Relaxed point defects in CoLiPt2 (P4/mmm)

Each is one defect in a periodic cell, named by the atoms that it adds and removes. Nearby atoms may have rearranged, and its site needn't be the most stable one. Unless it was free, the lattice is the bulk crystal's, which may come from another functional.

One Co vacancy (Co23Li24Pt48, net moment 2 μB), relaxed in r2SCAN:
95
Lattice="-8.2397 0 -14.2694 0 5.4931 14.2694 0 0 -28.5388" pbc="T T T"
Co -5.472 0 -35.665
Pt -6.86 1.378 -33.912
Li -5.493 0 -32.097
Li -2.719 0 -32.087
Pt -6.872 1.374 -30.307
Pt -4.125 1.375 -30.288
Co -5.498 0 -28.539
Co -2.748 0 -28.539
Co -5.512 2.753 -28.539
Pt -1.344 1.347 -26.843
Pt -6.872 1.374 -26.77
Pt -4.125 1.375 -26.79
Pt -6.895 4.146 -26.843
Li -5.493 0 -24.98
Li -2.719 0 -24.991
Li 0 0 -24.965
Li -2.716 2.711 -25.004
Li -5.524 2.782 -25.004
Pt -6.86 1.378 -23.166
Pt -4.117 1.372 -23.189
Pt -4.122 4.121 -23.189
Pt -1.376 1.368 -23.136
Pt -6.864 4.125 -23.136
Co -5.472 0 -21.412
Co -2.768 0 -21.396
Co 0 0 -21.381
Co -5.462 2.747 -21.404
Co -2.778 2.747 -21.404
Pt -6.864 1.368 -19.672
Pt -1.376 4.125 -19.672
Pt -4.122 1.372 -19.619
Pt -1.379 1.378 -19.643
Pt -6.86 4.115 -19.643
Pt -4.117 4.121 -19.619
Li -5.521 0 -17.817
Li -2.747 0 -17.828
Li 0 0 -17.848
Li -5.524 2.711 -17.804
Li -2.716 2.782 -17.804
Li 0 2.774 -17.834
Pt -6.895 1.347 -15.965
Pt -4.114 1.375 -16.019
Pt -1.367 1.374 -16.038
Pt -6.872 4.119 -16.038
Pt -4.125 4.118 -16.019
Pt -1.344 4.146 -15.965
Co -5.491 0 -14.269
Co -2.742 0 -14.269
Co 0 0 -14.269
Co -5.512 2.74 -14.269
Co 0 2.723 -14.269
Co -2.728 2.753 -14.269
Pt -6.895 1.347 -12.574
Pt -1.344 4.146 -12.574
Pt -4.114 1.375 -12.52
Pt -1.367 1.374 -12.501
Pt -6.872 4.119 -12.501
Pt -4.125 4.118 -12.52
Li -5.521 0 -10.722
Li -2.747 0 -10.711
Li 0 0 -10.691
Li -5.524 2.711 -10.735
Li -2.716 2.782 -10.735
Li 0 2.774 -10.705
Pt -6.864 1.368 -8.866
Pt -4.122 1.372 -8.92
Pt -1.379 1.378 -8.896
Pt -6.86 4.115 -8.896
Pt -4.117 4.121 -8.92
Pt -1.376 4.125 -8.866
Co 0 0 -7.158
Co -2.768 0 -7.143
Co -5.462 2.747 -7.135
Co -2.778 2.747 -7.135
Co 0 2.747 -7.135
Pt -1.376 1.368 -5.403
Pt -6.864 4.125 -5.403
Pt -1.379 4.115 -5.373
Pt -4.117 1.372 -5.35
Pt -4.122 4.121 -5.35
Li 0 0 -3.574
Li 0 2.719 -3.564
Li -2.716 2.711 -3.534
Li -5.524 2.782 -3.534
Pt -1.367 4.119 -1.768
Pt -1.344 1.347 -1.696
Pt -6.895 4.146 -1.696
Pt -4.114 4.118 -1.749
Co -2.728 2.74 0
Co 0 2.771 0
Pt -4.114 4.118 1.749
Pt -1.367 4.119 1.768
Li 0 2.719 3.564
Pt -1.379 4.115 5.373
Co 0 2.747 7.135
